Relaxed surfaces of Sc2Mg2Ag (I4/mmm)

Miller indices refer to the conventional cell with roughly a = 3.4 Å, c = 19.2 Å. A slab's termination, or an adsorbate's site, needn't be the most stable one. Unless it was free, the lattice is the bulk crystal's, which may come from another functional.

A (001) slab (2 Ag, 4 Mg and 4 Sc atoms), relaxed in r2SCAN+rVV10:
10
Lattice="3.4032 0 0 0 3.4032 0 0 0 31.8304" pbc="T T F"
Mg 0 0 7.462
Sc 1.702 1.702 9.535
Ag 0 0 11.219
Sc 1.702 1.702 12.899
Mg 0 0 14.995
Mg 1.702 1.702 16.835
Sc 0 0 18.931
Ag 1.702 1.702 20.612
Sc 0 0 22.296
Mg 1.702 1.702 24.368

A (110) slab (6 Ag, 12 Mg and 12 Sc atoms), relaxed in r2SCAN+rVV10:
30
Lattice="4.8128 0 0 -2.4064 9.3896 0 0 0 26.932" pbc="T T F"
Sc 2.406 1.667 7.493
Mg 0 3.801 7.462
Mg 2.406 5.589 7.462
Sc 0 7.723 7.493
Ag 0 0 7.598
Ag 2.406 0 9.839
Sc 0 1.69 9.824
Sc 2.406 7.7 9.824
Mg 2.406 3.759 9.854
Mg 0 5.631 9.854
Ag 0 0 12.263
Sc 2.406 1.659 12.265
Mg 0 3.771 12.262
Mg 2.406 5.618 12.262
Sc 0 7.731 12.265
Ag 2.406 0 14.669
Sc 0 1.659 14.667
Mg 2.406 3.771 14.67
Mg 0 5.618 14.67
Sc 2.406 7.731 14.667
Ag 0 0 17.093
Sc 2.406 1.69 17.108
Mg 0 3.759 17.078
Mg 2.406 5.631 17.078
Sc 0 7.7 17.108
Ag 2.406 0 19.334
Sc 0 1.667 19.439
Sc 2.406 7.723 19.439
Mg 2.406 3.801 19.47
Mg 0 5.589 19.47

A (105) slab (6 Ag, 12 Mg and 12 Sc atoms), relaxed in r2SCAN+rVV10:
30
Lattice="3.4032 0 0 -1.7016 12.6708 0 0 0 27.7953" pbc="T T F"
Mg 1.702 0.75 7.441
Sc 0 8.062 7.384
Mg 1.702 10.782 7.617
Sc 0 3.51 7.744
Ag 1.702 5.834 7.876
Mg 1.702 8.577 9.999
Sc 0 1.106 10.107
Ag 1.702 3.495 10.129
Sc 0 5.896 10.088
Mg 0 11.111 10.177
Ag 1.702 1.164 12.469
Sc 0 3.566 12.522
Mg 0 8.795 12.553
Mg 1.702 6.278 12.687
Sc 1.702 11.525 12.851
Sc 0 1.351 14.944
Mg 0 6.598 15.108
Mg 1.702 4.081 15.242
Sc 1.702 9.311 15.273
Ag 0 11.712 15.326
Mg 1.702 1.765 17.619
Sc 1.702 6.98 17.707
Ag 0 9.381 17.666
Sc 1.702 11.771 17.689
Mg 0 4.299 17.796
Ag 0 7.042 19.919
Sc 1.702 9.366 20.051
Mg 0 2.094 20.178
Sc 1.702 4.814 20.412
Mg 0 12.127 20.354

A (103) slab (10 Ag, 20 Mg and 20 Sc atoms), relaxed in r2SCAN+rVV10:
50
Lattice="3.4032 0 0 0 21.375 0 0 0 29.8494" pbc="T T F"
Ag 0 0.228 7.751
Sc 1.702 19.242 8.237
Sc 0 8.316 8.314
Mg 1.702 5.68 8.592
Mg 0 16.574 8.619
Mg 0 3.049 8.911
Mg 1.702 14.062 9.263
Sc 0 11.412 9.73
Sc 1.702 0.611 9.944
Ag 1.702 9.249 10.387
Ag 0 19.567 10.548
Sc 0 6.81 11.105
Sc 1.702 17.381 11.2
Mg 1.702 4.091 11.376
Mg 0 14.765 11.689
Mg 1.702 12.326 12.224
Mg 0 1.757 12.318
Sc 0 9.689 12.728
Sc 1.702 20.41 12.759
Ag 1.702 7.382 13.466
Ag 0 18.202 13.55
Sc 0 5.094 13.979
Sc 1.702 15.879 14.155
Mg 1.702 2.497 14.65
Mg 0 13.194 14.619
Mg 0 0.063 15.2
Mg 1.702 10.741 15.23
Sc 0 8.056 15.695
Sc 1.702 18.841 15.871
Ag 1.702 5.733 16.299
Ag 0 16.553 16.383
Sc 0 3.525 17.09
Sc 1.702 14.246 17.122
Mg 1.702 0.803 17.532
Mg 0 11.609 17.625
Mg 1.702 9.17 18.16
Mg 0 19.844 18.473
Sc 0 6.554 18.649
Sc 1.702 17.125 18.744
Ag 1.702 4.368 19.301
Ag 0 14.686 19.463
Sc 0 1.949 19.905
Sc 1.702 12.523 20.12
Mg 0 9.873 20.586
Mg 1.702 20.886 20.939
Mg 1.702 7.361 21.23
Mg 0 18.255 21.257
Sc 1.702 15.619 21.536
Sc 0 4.693 21.613
Ag 1.702 2.332 22.099

A (215) slab (8 Ag, 16 Mg and 16 Sc atoms), relaxed in r2SCAN+rVV10:
40
Lattice="7.6097 0 0 -3.8049 10.1312 0 0 0 24.9336" pbc="T T F"
Sc 3.727 0 7.623
Mg 3.061 5.762 7.727
Mg -2.267 7.818 7.68
Sc 0.794 3.494 7.789
Ag 6.113 1.642 7.863
Ag 3.242 2.525 8.711
Mg 0.197 6.47 8.772
Mg 2.411 8.588 8.805
Sc 0.917 0.591 8.92
Sc 5.501 4.203 8.997
Sc 5.245 1.009 10.35
Sc 2.301 4.629 10.445
Mg 4.513 6.9 10.423
Mg -0.792 8.87 10.412
Ag -0.08 2.761 10.588
Sc 2.374 1.681 11.627
Ag 4.752 3.568 11.709
Sc -0.647 5.368 11.706
Mg 1.64 7.575 11.667
Mg 3.897 9.599 11.718
Sc 6.734 2.063 13.228
Ag 1.336 3.862 13.224
Mg -1.614 7.963 13.216
Sc 3.714 5.749 13.307
Mg 0.643 9.987 13.267
Ag -1.442 4.67 14.346
Mg 1.575 0.53 14.51
Sc 3.787 2.801 14.488
Mg 3.075 8.691 14.521
Sc 0.843 6.421 14.584
Sc 0.587 3.228 15.936
Sc -2.438 6.84 16.014
Mg -0.128 8.974 16.129
Mg 5.891 0.96 16.162
Ag 2.846 4.906 16.223
Sc 5.294 3.936 17.145
Ag -0.025 5.789 17.071
Mg 3.027 1.668 17.207
Sc 2.361 7.431 17.311
Mg -3.059 9.743 17.254

A (104) slab (8 Ag, 16 Mg and 16 Sc atoms), relaxed in r2SCAN+rVV10 with the first 15 atoms held:
40
Lattice="3.4032 0 0 0 23.194 0 0 0 25.5211" pbc="T T F"
Sc 1.702 19.549 10.782
Ag 0 17.202 11.183
Sc 1.702 14.855 11.583
Mg 0 12.152 11.725
Mg 1.702 9.656 12.018
Sc 0 6.953 12.16
Ag 1.702 4.606 12.56
Sc 0 2.26 12.961
Mg 1.702 22.75 13.103
Mg 0 20.255 13.396
Sc 1.702 17.551 13.538
Ag 0 15.205 13.938
Sc 1.702 12.858 14.338
Mg 0 10.155 14.481
Mg 1.702 7.659 14.773
Mg 1.702 3.474 7.568
Sc 0 6.113 7.585
Mg 0 0.877 7.823
Sc 1.702 21.409 7.976
Ag 0 19.204 8.604
Sc 1.702 16.877 8.839
Mg 0 14.166 8.952
Mg 1.702 11.604 9.225
Sc 0 8.943 9.444
Ag 1.702 6.675 9.785
Sc 0 4.235 10.191
Mg 1.702 1.552 10.323
Mg 0 22.222 10.547
Sc 0 5.029 14.946
Ag 1.702 2.763 15.251
Sc 0 0.34 15.592
Mg 1.702 20.91 16.007
Mg 0 18.279 16.161
Sc 1.702 15.534 16.278
Ag 0 13.175 16.528
Sc 1.702 10.909 17.063
Mg 0 8.209 17.26
Sc 0 2.833 17.613
Mg 1.702 5.576 17.599
Ag 1.702 0.402 17.819

A (104) slab (16 Ag, 32 Mg and 32 Sc atoms), relaxed in r2SCAN+rVV10 with the first 30 atoms held:
80
Lattice="3.4032 0 0 0 46.3879 0 0 0 25.9216" pbc="T T F"
Mg 1.702 13.651 11.041
Mg 1.702 36.845 11.041
Sc 0 10.948 11.183
Sc 0 34.142 11.183
Ag 1.702 8.601 11.583
Ag 1.702 31.795 11.583
Sc 0 6.254 11.984
Sc 0 29.448 11.984
Mg 1.702 3.551 12.126
Mg 1.702 26.745 12.126
Mg 0 1.055 12.418
Mg 0 24.249 12.418
Sc 1.702 21.546 12.56
Sc 1.702 44.74 12.56
Ag 0 19.199 12.961
Ag 0 42.393 12.961
Sc 1.702 16.853 13.361
Sc 1.702 40.046 13.361
Mg 0 14.149 13.503
Mg 0 37.343 13.503
Mg 1.702 11.654 13.796
Mg 1.702 34.848 13.796
Sc 0 8.95 13.938
Sc 0 32.144 13.938
Ag 1.702 6.604 14.338
Ag 1.702 29.798 14.338
Sc 0 4.257 14.739
Sc 0 27.451 14.739
Mg 1.702 1.554 14.881
Mg 1.702 24.748 14.881
Ag 0 0.208 7.707
Mg 0 41.432 7.914
Sc 1.702 44.165 7.909
Mg 0 18.076 7.972
Sc 1.702 20.718 7.989
Mg 1.702 15.48 8.238
Mg 1.702 38.812 8.265
Sc 0 12.825 8.448
Sc 0 36.117 8.454
Ag 1.702 10.579 9.004
Ag 1.702 33.863 8.992
Sc 0 8.239 9.249
Sc 0 31.51 9.231
Mg 1.702 28.794 9.342
Mg 1.702 5.5 9.368
Mg 0 2.877 9.512
Mg 0 26.227 9.624
Sc 1.702 23.559 9.838
Sc 1.702 0.258 9.934
Ag 0 21.296 10.185
Ag 0 44.215 10.272
Sc 1.702 18.845 10.592
Sc 1.702 41.949 10.577
Mg 0 16.161 10.725
Mg 0 39.308 10.759
Mg 0 22.285 15.163
Mg 0 45.432 15.197
Sc 1.702 19.643 15.345
Sc 1.702 42.748 15.33
Ag 0 17.378 15.649
Ag 0 40.297 15.737
Sc 1.702 14.947 15.988
Sc 1.702 38.033 16.083
Mg 0 35.366 16.297
Mg 0 12.328 16.41
Mg 1.702 9.704 16.553
Mg 1.702 32.799 16.579
Sc 0 6.966 16.672
Sc 0 30.083 16.691
Ag 1.702 4.626 16.918
Ag 1.702 27.73 16.93
Sc 0 2.379 17.473
Sc 0 25.475 17.468
Mg 1.702 22.78 17.657
Mg 1.702 46.113 17.684
Sc 1.702 40.875 17.932
Mg 0 43.517 17.95
Sc 1.702 17.427 18.012
Mg 0 20.161 18.007
Ag 0 14.996 18.214

A (102) slab (7 Ag, 14 Mg and 14 Sc atoms), relaxed in r2SCAN+rVV10:
35
Lattice="3.4032 0 0 0 19.9745 0 0 0 25.6332" pbc="T T F"
Sc 0 7.376 7.768
Mg 1.702 13.278 7.802
Ag 0 18.942 8.158
Mg 1.702 4.735 8.284
Sc 0 10.641 8.604
Mg 0 2.059 8.91
Sc 1.702 16.625 8.964
Ag 1.702 8.649 9.722
Mg 0 14.21 10.082
Sc 1.702 19.714 10.238
Sc 0 6.221 10.629
Mg 1.702 11.847 10.931
Mg 1.702 3.524 11.188
Ag 0 17.403 11.179
Sc 0 9.36 11.976
Mg 0 1.318 12.407
Sc 1.702 15.482 12.393
Ag 1.702 7.088 12.817
Mg 0 12.858 13.227
Sc 1.702 18.669 13.24
Sc 0 4.817 13.657
Mg 1.702 10.652 14.445
Ag 0 16.748 14.454
Mg 1.702 2.329 14.702
Sc 0 7.956 15.004
Sc 1.702 14.437 15.396
Mg 0 19.941 15.552
Ag 1.702 5.527 15.912
Mg 0 12.117 16.723
Sc 1.702 17.526 16.669
Sc 0 3.535 17.029
Mg 1.702 9.441 17.349
Ag 0 15.209 17.475
Mg 1.702 0.899 17.831
Sc 0 6.8 17.865

A (103) slab (5 Ag, 10 Mg and 10 Sc atoms), relaxed in r2SCAN+rVV10 with the first 9 atoms held:
25
Lattice="3.4032 0 0 -1.7016 10.6875 0 0 0 29.1497" pbc="T T F"
Sc 0 8.087 12.03
Ag 1.702 5.811 12.73
Sc 0 3.535 13.43
Mg 1.702 0.873 13.919
Mg 1.702 9.124 14.531
Sc 0 6.461 15.02
Ag 1.702 4.186 15.72
Sc 0 1.91 16.42
Mg 0 9.935 16.909
Sc 0 6.662 7.582
Mg 1.702 4.07 7.909
Mg 0 1.577 8.532
Sc 0 9.664 9.086
Ag 1.702 7.452 9.715
Sc 0 5.113 10.425
Mg 1.702 2.487 10.932
Mg 0 0.045 11.525
Mg 1.702 7.549 17.633
Sc 0 4.912 18.043
Ag 1.702 2.69 18.633
Sc 0 0.331 19.286
Mg 0 8.492 20.132
Mg 1.702 5.846 20.582
Sc 0 3.116 20.956
Ag 1.702 0.736 21.474

A (106) slab (9 Ag, 18 Mg and 18 Sc atoms), relaxed in r2SCAN+rVV10 with the first 17 atoms held:
45
Lattice="3.4032 0 0 0 27.7415 0 0 0 25.0579" pbc="T T F"
Mg 0 17.769 10.697
Mg 1.702 20.273 10.906
Sc 0 22.951 11.303
Ag 1.702 25.331 11.377
Sc 0 27.71 11.451
Mg 1.702 2.646 11.849
Mg 0 5.15 12.057
Sc 1.702 7.828 12.455
Ag 0 10.207 12.529
Sc 1.702 12.587 12.603
Mg 0 15.265 13
Mg 1.702 17.768 13.209
Sc 0 20.446 13.607
Ag 1.702 22.826 13.681
Sc 0 25.205 13.754
Mg 1.702 0.141 14.152
Mg 0 2.645 14.361
Mg 0 10.123 7.532
Sc 1.702 12.829 7.86
Sc 1.702 17.46 8.001
Ag 0 15.154 8.159
Mg 0 20.116 8.331
Mg 1.702 22.739 8.59
Sc 0 25.453 9.022
Sc 0 2.381 9.147
Ag 1.702 0.06 9.24
Mg 1.702 5.043 9.498
Mg 0 7.666 9.677
Sc 1.702 10.313 10.129
Ag 0 12.704 10.201
Sc 1.702 15.077 10.379
Sc 1.702 5.338 14.679
Ag 0 7.71 14.856
Sc 1.702 10.101 14.928
Mg 0 12.748 15.381
Mg 1.702 15.371 15.56
Ag 1.702 20.354 15.818
Sc 0 18.033 15.911
Sc 0 22.703 16.035
Mg 1.702 25.417 16.468
Mg 0 0.298 16.726
Ag 0 5.261 16.899
Sc 1.702 2.955 17.056
Sc 1.702 7.586 17.198
Mg 0 10.291 17.526

A (111) slab (9 Ag, 18 Mg and 18 Sc atoms), relaxed in r2SCAN+rVV10:
45
Lattice="4.8128 0 0 -2.4064 18.9327 0 0 0 25.406" pbc="T T F"
Mg -0.001 14.975 7.655
Sc 2.406 17.23 7.91
Ag -0.001 18.907 8.156
Sc -0.001 1.551 8.275
Mg 2.406 3.541 8.537
Mg -0.001 5.171 8.765
Sc 2.406 7.213 9.022
Ag 0 8.827 9.238
Sc 2.406 10.489 9.283
Mg 0 12.557 9.512
Mg 2.406 14.524 9.554
Sc 0.001 16.785 10.02
Ag 2.41 18.622 10.448
Sc 2.408 1.183 10.661
Mg 0 3.139 11.011
Mg 2.407 4.926 11.199
Sc 0.001 6.986 11.342
Ag 2.408 8.66 11.5
Sc 0.001 10.309 11.614
Mg 2.407 12.399 11.777
Mg 0 14.262 12.005
Sc 2.406 16.359 12.27
Ag 0 18.015 12.703
Sc 0 0.739 13.136
Mg 2.406 2.836 13.401
Mg -0.001 4.698 13.629
Sc 2.406 6.789 13.792
Ag -0.001 8.437 13.906
Sc 2.406 10.112 14.064
Mg -0.001 12.172 14.207
Mg 2.406 13.958 14.395
Sc -0.001 15.915 14.745
Ag 2.403 17.408 14.958
Sc 2.406 0.312 15.386
Mg 0.001 2.573 15.852
Mg 2.407 4.54 15.894
Sc 0 6.608 16.124
Ag 2.407 8.27 16.168
Sc 0 9.884 16.384
Mg 2.407 11.926 16.641
Mg 0 13.556 16.869
Sc 2.407 15.546 17.131
Ag 0.001 17.123 17.25
Sc 2.407 18.8 17.496
Mg 2.407 2.123 17.751

A (325) slab (12 Ag, 24 Mg and 24 Sc atoms), relaxed in r2SCAN+rVV10:
60
Lattice="9.693 0 0 0.5974 12.2557 0 0 0 25.0732" pbc="T T F"
Mg 5.381 6.731 7.63
Mg 3.655 9.28 7.642
Sc 1.438 11.591 7.647
Sc 7.552 4.297 7.73
Ag 9.23 1.918 7.757
Mg 2.993 1.599 8.376
Sc 1.055 4.188 8.397
Mg 5.576 11.519 8.391
Sc 7.479 8.987 8.46
Ag 9.119 6.559 8.616
Ag 8.804 11.382 9.146
Mg 4.689 4.022 9.161
Mg 2.936 6.556 9.341
Sc 0.921 8.97 9.305
Sc 6.887 1.623 9.407
Sc 0.455 1.309 10.233
Sc 6.87 6.18 10.248
Mg 3.122 11.12 10.242
Mg 4.946 8.676 10.32
Ag 8.72 3.821 10.372
Mg 4.222 1.227 11.115
Mg 2.415 3.66 11.174
Sc 0.45 6.159 11.165
Ag 8.355 8.505 11.178
Sc 6.842 11.001 11.174
Sc 10.061 10.845 11.884
Sc 6.274 3.499 12.028
Mg 2.437 8.437 12.046
Ag 7.887 1.061 12.114
Mg 4.219 5.976 12.054
Mg 1.89 0.813 13.019
Sc 9.527 3.29 13.046
Ag 7.915 5.729 12.959
Mg 4.269 10.608 13.027
Sc 6.338 8.201 13.189
Sc 5.658 0.631 13.908
Mg 3.693 3.13 13.899
Sc 9.557 8.044 13.9
Ag 8.044 10.54 13.895
Mg 1.886 5.563 13.958
Ag 7.082 2.969 14.702
Sc 8.932 0.609 14.825
Sc 5.654 5.481 14.84
Mg 3.584 7.925 14.832
Mg 1.76 10.37 14.753
Mg 3.173 0.233 15.733
Sc 8.915 5.167 15.666
Sc 5.785 10.076 15.768
Mg 1.419 2.768 15.912
Ag 7.595 7.663 15.927
Ag 6.682 0.231 16.457
Sc 8.92 10.059 16.613
Sc 5.054 2.602 16.676
Mg 3.116 5.19 16.697
Mg 1.13 7.526 16.682
Sc 8.249 2.493 17.343
Ag 6.572 4.871 17.316
Mg 0.727 0.059 17.443
Sc 5.268 7.454 17.427
Mg 3.051 9.766 17.431
